Relaxed crystal structures

Ti4InSnN2 (P-6m2), relaxed in r2SCAN:
{"group": "P-6m2", "cell": {"a": 3.085, "c": 13.879}, "sites": [["In", "1c", "1/3", "2/3", 0], ["Ti", "2i", "2/3", "1/3", 0.1723], ["N", "2g", 0, 0, 0.251], ["Ti", "2h", "1/3", "2/3", 0.3335], ["Sn", "1f", "2/3", "1/3", 0.5]]}

Ti2AuN (P63/mmc), relaxed in PBEsol:
{"group": "P6_3/mmc", "cell": {"a": 2.994, "c": 13.427}, "sites": [["Ti", "4f", "1/3", "2/3", 0.5835], ["Au", "2c", "1/3", "2/3", 0.25], ["N", "2a", 0, 0, 0]]}

Ti3AuN (Cmcm), relaxed in PBEsol:
{"group": "Cmcm", "cell": {"a": 3.058, "b": 10.866, "c": 8.312}, "sites": [["Au", "4c", 0, 0.2525, 0.25], ["N", "4a", 0, 0, 0], ["Ti", "4c", 0, 0.9628, 0.25], ["Ti", "8f", 0, 0.6215, 0.0436]]}

Ti3HgN (Cmcm), relaxed in r2SCAN:
{"group": "Cmcm", "cell": {"a": 3.097, "b": 11.222, "c": 8.46}, "sites": [["Hg", "4c", 0, 0.256, 0.25], ["N", "4a", 0, 0, 0], ["Ti", "4c", 0, 0.971, 0.25], ["Ti", "8f", 0, 0.6172, 0.0389]]}

Ti3RhN (Cmcm), relaxed in PBEsol:
{"group": "Cmcm", "cell": {"a": 2.957, "b": 10.875, "c": 8.135}, "sites": [["Rh", "4c", 0, 0.2552, 0.25], ["N", "4a", 0, 0, 0], ["Ti", "4c", 0, 0.9526, 0.25], ["Ti", "8f", 0, 0.6257, 0.0521]]}

Ti3CuN (Cmcm), relaxed in PBEsol:
{"group": "Cmcm", "cell": {"a": 3.022, "b": 10.377, "c": 8.15}, "sites": [["Cu", "4c", 0, 0.2513, 0.25], ["N", "4a", 0, 0, 0], ["Ti", "4c", 0, 0.952, 0.25], ["Ti", "8f", 0, 0.6274, 0.0493]]}

Ti6CuAgN2 (Pmmn), relaxed in r2SCAN:
{"group": "Pmmn", "origin": 2, "cell": {"a": 3.052, "b": 8.264, "c": 10.822}, "sites": [["Cu", "2a", 0.25, 0.25, -0.0003], ["Ag", "2b", 0.25, 0.75, 0.4932], ["N", "4e", 0.25, -0.0021, 0.7579], ["Ti", "2a", 0.25, 0.25, 0.7212], ["Ti", "2b", 0.25, 0.75, 0.8072], ["Ti", "4e", 0.25, 0.0478, 0.3627], ["Ti", "4e", 0.25, 0.9524, 0.1174]]}

ZrTi2CuN (Cmcm), relaxed in r2SCAN:
{"group": "Cmcm", "cell": {"a": 3.119, "b": 10.423, "c": 8.715}, "sites": [["Cu", "4c", 0, 0.2348, 0.25], ["N", "4a", 0, 0, 0], ["Zr", "4c", 0, 0.943, 0.25], ["Ti", "8f", 0, 0.6277, 0.0482]]}
